Relaxed structures: V on Ge(111)

The contact is strained to fit the semiconductor's face, in one or more orientations, and the learned potential PET-MAD chose the terminations. DFT then relaxed each cell, with the semiconductor's middle held.

A periodic cell with two interfaces (Ge63V61), relaxed in r2SCAN:
124
Lattice="0 6.9512 0 -8.0266 0 0 1.0844 -0.9048 39.1968" pbc="T T T"
Ge -4.013 0 1.229
Ge 0 0 1.229
Ge -6.02 3.476 1.229
Ge -2.007 3.476 1.229
Ge -6.02 1.159 2.048
Ge -2.007 1.159 2.048
Ge -4.013 4.634 2.048
Ge 0 4.634 2.048
Ge -6.02 1.159 4.506
Ge -2.007 1.159 4.506
Ge -4.013 4.634 4.506
Ge 0 4.634 4.506
Ge -4.013 2.317 5.325
Ge 0 2.317 5.325
Ge -6.02 5.793 5.325
Ge -2.007 5.793 5.325
Ge -0.05 2.329 7.764
Ge -6.028 5.831 7.789
Ge -1.991 5.802 7.751
Ge -3.979 2.375 7.889
Ge -3.977 0.009 8.723
Ge -0.013 0.024 8.693
Ge -6.097 3.508 8.675
Ge -1.966 3.539 8.775
Ge -7.176 4.171 10.898
Ge -0.583 1.884 11.081
Ge -2.888 6.461 11.066
Ge -5.731 -0.165 11.246
V -0.22 6.426 11.166
V -1.804 4.042 11.334
Ge -3.775 2.553 11.369
V -4.498 0.895 13.134
V -1.931 1.015 13.073
V -7.259 0.907 13.173
V -0.164 3.299 13.216
V -3.865 5.47 13.18
Ge -5.627 3.15 13.291
V -6.414 5.497 13.274
Ge -1.002 5.687 13.485
Ge -2.752 3.264 13.621
V -2.806 -0.235 15.276
V -5.457 -0.258 15.365
V -6.416 2.023 15.411
V -1.042 2.099 15.357
V -7.279 4.435 15.382
V -4.577 4.406 15.384
V -0.066 -0.115 15.493
V -3.756 1.965 15.489
V -1.893 4.467 15.613
V -4.614 0.924 17.529
V -1.906 0.963 17.486
V -5.457 3.25 17.52
V -0.121 3.271 17.496
V -6.379 5.547 17.497
V -3.692 5.575 17.526
V -7.247 0.942 17.556
V -2.834 3.256 17.577
V -1.016 5.603 17.589
V -5.459 -0.236 19.633
V -2.798 -0.197 19.641
V -0.134 -0.209 19.629
V -6.388 2.091 19.636
V -3.684 2.123 19.633
V -1.016 2.121 19.63
V -7.256 4.425 19.692
V -4.58 4.425 19.693
V -1.92 4.441 19.7
V -1.927 0.97 21.735
V -0.102 3.287 21.716
V -7.253 0.944 21.775
V -4.543 0.978 21.769
V -5.479 3.266 21.808
V -2.787 3.268 21.792
V -6.332 5.598 21.806
V -3.718 5.601 21.799
V -1.014 5.629 21.828
V -0.935 2.249 23.729
V -2.847 -0.295 23.845
V -5.45 -0.193 23.905
V -0.139 -0.186 23.869
V -6.338 2.134 23.883
V -7.254 4.404 23.874
V -4.553 4.397 23.937
V -3.681 2.092 23.958
V -1.917 4.464 23.976
Ge -1.886 1.058 25.711
V -7.301 0.9 25.853
V -5.378 3.156 26.012
V -2.844 3.297 26.033
Ge -6.315 5.483 26.036
V -0.077 3.343 26.071
V -3.623 5.495 26.11
V -4.738 0.773 26.213
V -0.999 5.723 26.193
Ge -6.703 2.183 27.905
V -1.191 1.786 28.036
Ge -1.574 4.244 28.036
Ge 0.331 -0.26 28.246
Ge -2.908 -0.162 28.201
Ge -3.979 2.461 28.157
Ge -0.931 2.521 30.47
Ge -4.83 2.57 30.542
Ge -6.96 6.054 30.543
Ge -2.896 6.021 30.586
Ge -6.948 3.69 31.333
Ge -4.915 0.239 31.381
Ge -2.854 3.708 31.449
Ge -0.919 0.24 31.454
Ge -4.936 0.254 33.872
Ge -0.922 0.254 33.872
Ge -6.942 3.729 33.872
Ge -2.929 3.729 33.872
Ge -6.942 1.412 34.691
Ge -2.929 1.412 34.691
Ge -4.936 4.888 34.691
Ge -0.922 4.888 34.691
Ge -6.942 1.412 37.149
Ge -2.929 1.412 37.149
Ge -4.936 4.888 37.149
Ge -0.922 4.888 37.149
Ge -4.936 2.571 37.968
Ge -0.922 2.571 37.968
Ge -6.942 6.046 37.968
Ge -2.929 6.046 37.968

A periodic cell with two interfaces (Ge98V76), relaxed in r2SCAN:
174
Lattice="-8.0266 0 0 2.0067 -10.4269 0 0.009 4.2931 37.5351" pbc="T T T"
Ge -4.013 -6.951 1.229
Ge 0 -6.951 1.229
Ge -6.02 -3.476 1.229
Ge -2.007 -3.476 1.229
Ge -4.013 0 1.229
Ge 0 0 1.229
Ge -4.013 -9.268 2.048
Ge 0 -9.268 2.048
Ge -6.02 -5.793 2.048
Ge -2.007 -5.793 2.048
Ge -4.013 -2.317 2.048
Ge 0 -2.317 2.048
Ge -4.013 -9.268 4.506
Ge 0 -9.268 4.506
Ge -6.02 -5.793 4.506
Ge -2.007 -5.793 4.506
Ge -4.013 -2.317 4.506
Ge 0 -2.317 4.506
Ge -6.02 -8.11 5.325
Ge -2.007 -8.11 5.325
Ge -4.013 -4.634 5.325
Ge 0 -4.634 5.325
Ge -6.02 -1.158 5.325
Ge -2.007 -1.158 5.325
Ge -4.023 -4.646 7.746
Ge -0.03 -4.623 7.727
Ge -6.036 -8.092 7.82
Ge -6.005 -1.21 7.829
Ge -2.018 -1.226 7.785
Ge -2.016 -8.091 7.85
Ge -0.019 -0.031 8.53
Ge -6.04 -3.569 8.633
Ge -3.982 -0.031 8.584
Ge -4.046 -6.907 8.688
Ge 0 -6.876 8.653
Ge -2.034 -3.545 8.653
Ge -2.034 -4.298 11.049
Ge -3.852 0.083 11.029
Ge -0.076 0.209 10.958
Ge -4.051 -6.162 11.107
Ge -0.006 -6.091 11.075
Ge -6.15 -4.149 11.084
Ge 0.072 -8.653 11.179
Ge -4.06 -2.522 11.203
Ge -3.927 -8.899 11.373
V -0.028 -4.266 12.986
V -6.068 -5.928 13.082
V -4.122 -4.4 13.073
V 1.988 -8.839 13.16
V -5.977 -2.79 13.19
V -2.025 0.077 13.203
V -3.969 -7.391 13.336
V -0.061 -7.316 13.301
V -2.212 -2.955 13.257
V -4.023 -1.255 13.306
Ge -0.177 -1.613 13.444
Ge -2.032 -5.762 13.632
Ge -6.13 0.005 13.578
Ge -3.965 1.553 13.724
V -6.069 -4.408 15.328
V -6.046 -7.364 15.426
V -0.003 -5.854 15.395
V -4.087 -5.849 15.413
V -4.096 -2.878 15.429
V -2.028 -1.398 15.438
V -0.033 -3.004 15.533
V -0.033 0.114 15.456
V -6.05 1.617 15.548
V -1.979 1.568 15.509
V -2.099 -4.262 15.563
V -6.097 -1.501 15.552
V -4.044 -0.014 15.638
V -2.007 -7.315 15.697
V -6.062 -5.895 17.622
V -2.045 -2.873 17.648
V -0.004 -7.38 17.674
V -4.071 -7.334 17.704
V -2.09 -5.827 17.722
V -4.106 -4.377 17.653
V -0.038 -4.441 17.662
V -6.094 -2.934 17.655
V -4.079 -1.403 17.705
V -0.023 -1.426 17.697
V -6.061 0.078 17.715
V -2.002 0.07 17.673
V 0.007 1.57 17.7
V -4.035 1.571 17.778
V -4.08 -2.886 19.846
V -0.039 -2.934 19.843
V -6.041 -7.37 19.921
V -2.054 -7.349 19.948
V -4.067 -5.853 19.925
V -0.035 -5.914 19.892
V -6.085 -4.406 19.915
V -2.052 -4.403 19.915
V -6.087 -1.395 19.947
V -2.014 -1.418 19.911
V -4.048 0.079 19.897
V -0.018 0.081 19.9
V -2.027 1.545 19.939
V -6.047 1.57 19.952
V -4.046 -1.516 21.95
V -0.045 -4.435 21.975
V -4.067 -4.307 22.027
V -0.039 -1.358 22.005
V -0.043 -7.475 22.057
V -4.03 -7.399 22.144
V -6.093 -2.897 22.139
V -2.02 -2.905 22.131
V -4.064 1.587 22.095
V -0.016 1.641 22.055
V -6.047 -5.887 22.204
V -2.061 -5.873 22.206
V -6.05 0.072 22.177
V -2.037 0.058 22.168
Ge -0.023 -5.978 24.008
Ge -0.04 -2.913 23.986
Ge -4.038 -0.125 23.979
Ge -4.061 -5.734 24.066
Ge -0.052 0.258 24.145
V -4.075 -2.909 24.318
V -2.177 1.58 24.346
V -6.128 -4.367 24.448
V -6.155 -1.409 24.389
V -1.953 -1.432 24.418
V -5.924 1.525 24.398
V -5.994 -7.438 24.518
V -2.09 -7.305 24.541
V -1.97 -4.364 24.495
Ge -2.525 -0.001 26.443
Ge -6.198 2.918 26.394
Ge -1.851 2.894 26.373
Ge -5.523 -2.831 26.471
Ge -2.71 -2.846 26.488
Ge -5.536 -0.023 26.466
Ge -6.049 -5.749 26.625
Ge -1.983 -5.743 26.604
V -4.038 1.927 27.04
Ge 0.053 -2.697 28.526
Ge -3.925 -2.699 28.813
Ge -6.011 0.682 28.88
Ge -1.968 0.688 28.853
Ge -1.961 -6.16 29.013
Ge -6.028 -6.101 29.048
Ge -3.985 1.849 29.744
Ge 0.016 1.942 29.677
Ge -3.984 -4.987 29.768
Ge 0.015 -4.873 29.769
Ge -6.038 -1.635 29.754
Ge -1.876 -1.607 29.763
Ge -4.004 -4.975 32.21
Ge 0.009 -4.975 32.21
Ge -6.011 -1.5 32.21
Ge -1.998 -1.5 32.21
Ge -4.004 1.976 32.21
Ge 0.009 1.976 32.21
Ge -6.011 -3.817 33.029
Ge -1.998 -3.817 33.029
Ge -4.004 -0.341 33.029
Ge 0.009 -0.341 33.029
Ge -6.011 3.135 33.029
Ge -1.998 3.135 33.029
Ge -6.011 -3.817 35.487
Ge -1.998 -3.817 35.487
Ge -4.004 -0.341 35.487
Ge 0.009 -0.341 35.487
Ge -6.011 3.135 35.487
Ge -1.998 3.135 35.487
Ge -6.011 -6.134 36.306
Ge -1.998 -6.134 36.306
Ge -4.004 -2.658 36.306
Ge 0.009 -2.658 36.306
Ge -6.011 0.818 36.306
Ge -1.998 0.818 36.306

A periodic cell with two interfaces (Ge95V86), relaxed in r2SCAN:
181
Lattice="-8.0266 0 0 2.0067 -10.4269 0 1.7755 4.7773 38.8267" pbc="T T T"
Ge -4.013 -6.951 1.229
Ge 0 -6.951 1.229
Ge -6.02 -3.476 1.229
Ge -2.007 -3.476 1.229
Ge -4.013 0 1.229
Ge 0 0 1.229
Ge -4.013 -9.268 2.048
Ge 0 -9.268 2.048
Ge -6.02 -5.793 2.048
Ge -2.007 -5.793 2.048
Ge -4.013 -2.317 2.048
Ge 0 -2.317 2.048
Ge -4.013 -9.268 4.506
Ge 0 -9.268 4.506
Ge -6.02 -5.793 4.506
Ge -2.007 -5.793 4.506
Ge -4.013 -2.317 4.506
Ge 0 -2.317 4.506
Ge -6.02 -8.11 5.325
Ge -2.007 -8.11 5.325
Ge -4.013 -4.634 5.325
Ge 0 -4.634 5.325
Ge -6.02 -1.158 5.325
Ge -2.007 -1.158 5.325
Ge -2.033 -1.143 7.728
Ge -2.048 -8.25 7.779
Ge 1.935 -8.125 7.836
Ge -4.023 -4.655 7.771
Ge -0.058 -4.634 7.793
Ge -6.056 -1.197 7.848
Ge -4.016 -6.987 8.528
Ge -0.135 -6.939 8.617
Ge -2.054 -3.428 8.598
Ge -6.031 -3.599 8.727
Ge -0.076 -0.023 8.738
Ge -4.012 -0.127 8.755
Ge -4.001 -6.723 10.981
Ge -6.075 -4.969 11.023
Ge -2.409 -3.002 11.027
Ge -0.471 -6.391 11.055
Ge -1.179 -0.196 11.132
Ge -1.929 -8.543 11.16
Ge 1.768 -8.148 11.276
Ge -5.056 -2.673 11.318
V -3.825 -0.515 11.279
Ge -6.258 0.159 11.328
V -2.146 -6.787 12.991
V -4.182 -5.127 12.976
V -1.229 -4.49 12.963
V 0.012 -8.507 13.062
V 0.899 -6.082 13.132
V -4.98 -7.603 13.315
V -6.264 -3.723 13.31
V -3.353 -2.842 13.306
V 0.259 0.334 13.27
Ge -0.279 -2.151 13.402
V -5.618 -1.284 13.384
Ge -4.948 1.19 13.513
Ge -2.696 -0.458 13.568
V -3.505 -7.208 15.247
V -0.575 -6.431 15.181
V -2.729 -4.839 15.191
V 1.535 -8.059 15.273
V -5.67 -5.653 15.253
V 0.176 -4.095 15.288
V -4.872 -3.274 15.355
V -1.991 -2.48 15.38
V -3.279 1.629 15.373
V 1.01 -1.668 15.535
V -4.223 -0.837 15.527
V -1.133 -0.031 15.453
V -6.383 0.779 15.51
V -2.067 -6.795 17.327
V -1.275 -4.5 17.338
V -4.983 -7.582 17.381
V 0.87 -6.058 17.352
V -4.212 -5.264 17.366
V 1.641 -3.73 17.393
V -3.449 -2.901 17.436
V -0.533 -2.116 17.441
V -4.809 1.242 17.445
V -1.89 2.028 17.404
V -5.599 -1.249 17.524
V -2.668 -0.426 17.457
V 0.251 0.389 17.501
V -3.518 -7.206 19.493
V -0.611 -6.429 19.479
V 2.341 -5.65 19.479
V -2.751 -4.852 19.494
V 0.169 -4.056 19.491
V -4.914 -3.28 19.518
V -1.985 -2.471 19.508
V 0.956 -1.682 19.509
V -4.131 -0.849 19.521
V -1.225 -0.05 19.506
V -6.297 0.799 19.513
V -3.395 1.606 19.509
V -0.45 2.393 19.482
V 0.865 -6.039 21.515
V 0.212 0.329 21.54
V -4.965 -7.655 21.573
V -2.063 -6.837 21.607
V -4.191 -5.213 21.586
V -1.281 -4.418 21.586
V 1.638 -3.647 21.576
V -3.458 -2.85 21.636
V -0.54 -2.048 21.601
V -5.621 -1.243 21.607
V -2.728 -0.456 21.623
V -4.841 1.18 21.552
V -1.902 1.966 21.573
V 2.258 -5.706 23.489
V -6.324 0.753 23.509
V -0.494 -6.423 23.593
V -1.3 -0.081 23.617
V -3.309 1.586 23.581
V -0.345 2.337 23.614
V -3.558 -7.287 23.733
V -2.71 -4.799 23.658
V 0.127 -4.013 23.654
V -4.921 -3.213 23.683
V 0.908 -1.65 23.687
V -4.18 -0.825 23.739
V -2.049 -2.419 23.769
Ge -4.402 -5.224 25.49
Ge -1.971 -6.806 25.591
V 1.605 -3.583 25.61
Ge 0.252 0.22 25.636
Ge -4.849 1.073 25.561
Ge -1.709 1.972 25.667
V 0.956 -6.009 25.813
V -1.416 -4.334 25.783
V -5.639 -1.302 25.768
V 1.06 2.673 25.83
V -0.507 -2.115 25.933
V -3.653 -2.809 25.996
V -2.676 -0.436 25.953
Ge 0.213 -4.113 27.624
V -0.616 -6.456 27.682
V 2.473 -5.389 27.746
Ge -3.014 -5.501 27.778
Ge -2.121 -2.075 27.832
Ge -3.291 1.392 27.768
Ge 2.418 -2.712 27.897
Ge -0.336 2.708 28.002
Ge -0.331 -5.677 30.122
Ge -4.322 -5.628 30.143
Ge 1.856 -2.184 30.237
Ge -4.194 1.303 30.159
Ge -0.246 1.377 30.158
Ge -2.193 -2.186 30.257
Ge 1.67 -4.504 31.042
Ge -4.194 -0.992 31.046
Ge -0.183 -0.973 30.97
Ge -6.226 2.481 30.993
Ge -2.284 -4.512 31.052
Ge -2.242 2.47 31.088
Ge -2.238 -4.491 33.502
Ge 1.776 -4.491 33.502
Ge -4.244 -1.015 33.502
Ge -0.231 -1.015 33.502
Ge -2.238 2.46 33.502
Ge 1.776 2.46 33.502
Ge -4.244 -3.333 34.321
Ge -0.231 -3.333 34.321
Ge -2.238 0.143 34.321
Ge 1.776 0.143 34.321
Ge -4.244 3.619 34.321
Ge -0.231 3.619 34.321
Ge -4.244 -3.333 36.779
Ge -0.231 -3.333 36.779
Ge -2.238 0.143 36.779
Ge 1.776 0.143 36.779
Ge -4.244 3.619 36.779
Ge -0.231 3.619 36.779
Ge -4.244 -5.65 37.598
Ge -0.231 -5.65 37.598
Ge -2.238 -2.174 37.598
Ge 1.776 -2.174 37.598
Ge -4.244 1.302 37.598
Ge -0.231 1.302 37.598
